Relaxed point defects in CaC2N2S2 (C2/c)

Each is one defect in a periodic cell, named by the atoms that it adds and removes. Nearby atoms may have rearranged, and its site needn't be the most stable one. Unless it was free, the lattice is the bulk crystal's, which may come from another functional.

P in place of one S atom (C16Ca8N16PS15, charge +3), loosely relaxed in HSE06:
56
Lattice="-0.1289 6.3756 7.7039 0.1289 6.3756 -7.7039 -9.5938 6.3756 0.0207" pbc="T T T"
Ca -0.119 6.716 -6.04
Ca -4.754 10.184 -5.801
C -8.475 10.475 -4.697
C -3.618 7.298 -4.553
N -9.078 11.396 -4.268
N -4.221 8.247 -4.209
N -9.296 14.494 -3.629
N -5.298 10.953 -3.491
C -0.675 8.792 -3.277
C -5.876 11.865 -3.034
S -1.805 9.703 -2.796
S -6.742 6.708 -2.563
S -1.928 3.602 -2.508
S -6.661 13.046 -2.248
Ca -0.001 5.609 -1.914
Ca -4.951 8.953 -1.891
S -7.553 16.133 -1.651
S -7.656 9.945 -1.41
S -2.84 6.84 -1.289
S -2.706 13.114 -1.299
C -8.491 14.995 -0.903
C -3.706 5.571 -0.782
C -8.472 8.722 -0.762
C -3.517 11.798 -0.829
N -4.095 10.83 -0.491
N -9.153 14.15 -0.462
N -4.322 4.633 -0.42
N -9.058 7.804 -0.311
N -0.468 11.205 0.053
N -0.523 4.967 0.396
N -5.35 14.584 0.406
N -5.526 8.339 0.451
C -1.092 10.355 0.586
C -1.124 4.029 0.781
C -5.912 13.622 0.795
C -6.119 7.447 0.942
S -1.988 2.778 1.324
S -1.936 9.208 1.328
S -6.751 12.352 1.326
S -6.911 6.236 1.653
Ca -0.132 7.013 1.848
Ca -4.661 10.155 1.902
S -7.752 15.628 2.391
S -2.875 5.944 2.56
S -2.876 12.375 2.729
C -3.689 7.23 3.106
N -9.064 11.494 3.278
N -4.264 8.188 3.484
C -8.574 10.476 3.524
P -7.848 8.859 3.985
N -0.61 7.836 4.148
N -5.705 10.731 4.201
C -1.213 8.751 4.58
C -6.154 11.756 4.591
Ca -0.1 6.076 5.729
Ca -4.648 8.93 5.866

P in place of one S atom (C16Ca8N16PS15, charge +2, atomic moments summing to 0.6 μB), relaxed in HSE06:
56
Lattice="-0.1289 6.3756 7.7039 0.1289 6.3756 -7.7039 -9.5938 6.3756 0.0207" pbc="T T T"
Ca -0.069 6.744 -6.023
Ca -4.72 10.159 -5.821
C -3.6 7.279 -4.579
C -8.457 10.505 -4.631
N -4.216 8.214 -4.221
N -9.057 11.443 -4.236
N -5.263 10.937 -3.498
N -9.458 14.497 -3.543
C -0.778 8.843 -3.177
C -5.85 11.848 -3.04
S -1.853 9.826 -2.679
S -6.73 6.698 -2.555
S -1.919 3.572 -2.484
S -6.657 13.048 -2.319
Ca 0.021 5.717 -1.876
Ca -4.963 8.95 -1.916
S -7.653 9.979 -1.353
S -2.754 13.113 -1.351
S -7.601 16.331 -1.356
S -2.825 6.858 -1.314
C -3.654 5.563 -0.805
C -8.459 8.723 -0.756
C -3.554 11.812 -0.834
C -8.454 15.079 -0.788
N -4.119 10.841 -0.477
N -4.237 4.607 -0.44
N -9.07 14.144 -0.435
N -9.036 7.786 -0.337
N -0.57 11.265 0.164
N -0.536 4.989 0.408
N -5.329 14.569 0.396
N -5.523 8.305 0.466
C -1.151 10.369 0.666
C -1.115 4.041 0.799
C -6.077 7.336 0.847
C -5.907 13.619 0.788
S -6.744 12.355 1.337
S -1.943 2.777 1.368
S -6.85 6.027 1.382
S -1.959 9.169 1.365
Ca -0.052 7.028 1.859
Ca -4.66 10.154 1.888
S -2.872 5.964 2.525
S -7.738 15.633 2.504
S -2.846 12.378 2.664
C -3.717 7.222 3.08
N -9.065 11.476 3.336
C -8.663 10.387 3.383
N -4.312 8.165 3.462
P -8.059 8.731 3.576
N -5.575 10.817 4.127
N -0.599 7.792 4.199
C -1.199 8.717 4.617
C -6.087 11.789 4.554
Ca -4.812 8.972 5.8
Ca -9.635 12.348 5.787

P in place of one S atom (C16Ca8N16PS15, charge +1), loosely relaxed in HSE06:
56
Lattice="-0.1289 6.3756 7.7039 0.1289 6.3756 -7.7039 -9.5938 6.3756 0.0207" pbc="T T T"
Ca -0.036 6.837 -6.033
Ca -4.72 10.145 -5.817
C -3.591 7.267 -4.588
C -8.452 10.526 -4.621
N -4.225 8.188 -4.224
N -9.045 11.474 -4.242
N -5.241 10.914 -3.494
N -9.478 14.527 -3.499
C -0.785 8.857 -3.127
C -5.827 11.82 -3.023
S -1.862 9.852 -2.59
S -1.913 3.566 -2.494
S -6.713 6.698 -2.495
S -6.65 13.014 -2.324
Ca -4.919 8.96 -1.913
Ca -9.544 12.154 -1.863
S -2.788 13.129 -1.353
S -2.822 6.844 -1.326
S -7.646 9.998 -1.321
S -7.593 16.394 -1.187
C -3.641 5.547 -0.812
C -8.466 8.716 -0.8
C -3.58 11.835 -0.816
C -8.419 15.092 -0.723
N -4.22 4.59 -0.447
N -9.048 7.761 -0.431
N -4.138 10.866 -0.441
N -9.012 14.124 -0.401
N -0.6 11.302 0.211
N -0.56 4.987 0.366
N -5.336 14.554 0.398
N -5.5 8.312 0.483
C -1.165 10.387 0.691
C -1.142 4.049 0.775
C -6.036 7.325 0.841
C -5.912 13.608 0.803
S -6.793 5.994 1.332
S -1.97 2.796 1.364
S -1.955 9.155 1.36
S -6.736 12.349 1.382
Ca -0.035 6.977 1.874
Ca -4.651 10.156 1.91
S -2.892 5.974 2.508
S -7.743 15.636 2.543
S -2.821 12.387 2.631
C -3.729 7.23 3.076
C -8.717 10.329 3.236
P -8.168 8.682 3.293
N -9.097 11.43 3.367
N -4.318 8.171 3.469
N -5.496 10.877 4.137
N -0.617 7.77 4.19
C -1.207 8.701 4.609
C -6.046 11.819 4.581
Ca -9.643 12.241 5.73
Ca -4.916 8.986 5.774

P in place of one S atom (C16Ca8N16PS15, charge -1), loosely relaxed in HSE06:
56
Lattice="-0.1289 6.3756 7.7039 0.1289 6.3756 -7.7039 -9.5938 6.3756 0.0207" pbc="T T T"
Ca -4.692 10.107 -5.775
Ca -9.407 13.406 -5.738
C -3.6 7.242 -4.637
C -8.386 10.443 -4.609
N -4.185 8.182 -4.226
N -8.968 11.384 -4.206
N -5.27 10.922 -3.472
N -0.539 7.727 -3.435
C -5.861 11.856 -3.061
C -1.111 8.678 -3.044
S -1.919 3.594 -2.504
S -6.684 6.793 -2.469
S -1.93 9.947 -2.475
S -6.696 13.108 -2.491
Ca 0.029 5.806 -1.927
Ca -4.748 8.994 -1.916
S -2.826 6.742 -1.355
S -7.616 9.966 -1.308
S -2.865 13.132 -1.347
S -7.627 16.317 -1.326
C -3.651 5.488 -0.774
C -8.455 8.694 -0.777
C -3.692 11.875 -0.771
C -8.446 15.053 -0.757
N -4.237 4.548 -0.372
N -9.054 7.745 -0.427
N -4.284 10.939 -0.368
N -9.026 14.106 -0.362
N -0.574 4.991 0.349
N -5.292 8.125 0.359
N -0.527 11.395 0.379
N -5.359 14.57 0.365
C -1.144 4.054 0.776
C -5.891 7.199 0.77
C -1.116 10.455 0.777
C -5.949 13.643 0.794
S -6.731 5.945 1.335
S -1.946 9.195 1.344
S -1.965 2.799 1.364
S -6.767 12.39 1.395
Ca -4.958 10.099 1.944
Ca -9.61 13.258 1.985
S -2.896 5.973 2.512
P -7.643 9.173 2.541
S -2.911 12.368 2.482
S -7.69 15.556 2.525
C -3.711 7.241 3.083
C -8.518 10.476 3.109
N -4.283 8.186 3.491
N -9.122 11.437 3.511
N -0.637 7.775 4.218
N -5.362 10.986 4.278
C -1.223 8.711 4.624
C -5.968 11.916 4.668
Ca -0.1 5.793 5.715
Ca -4.944 9.002 5.745
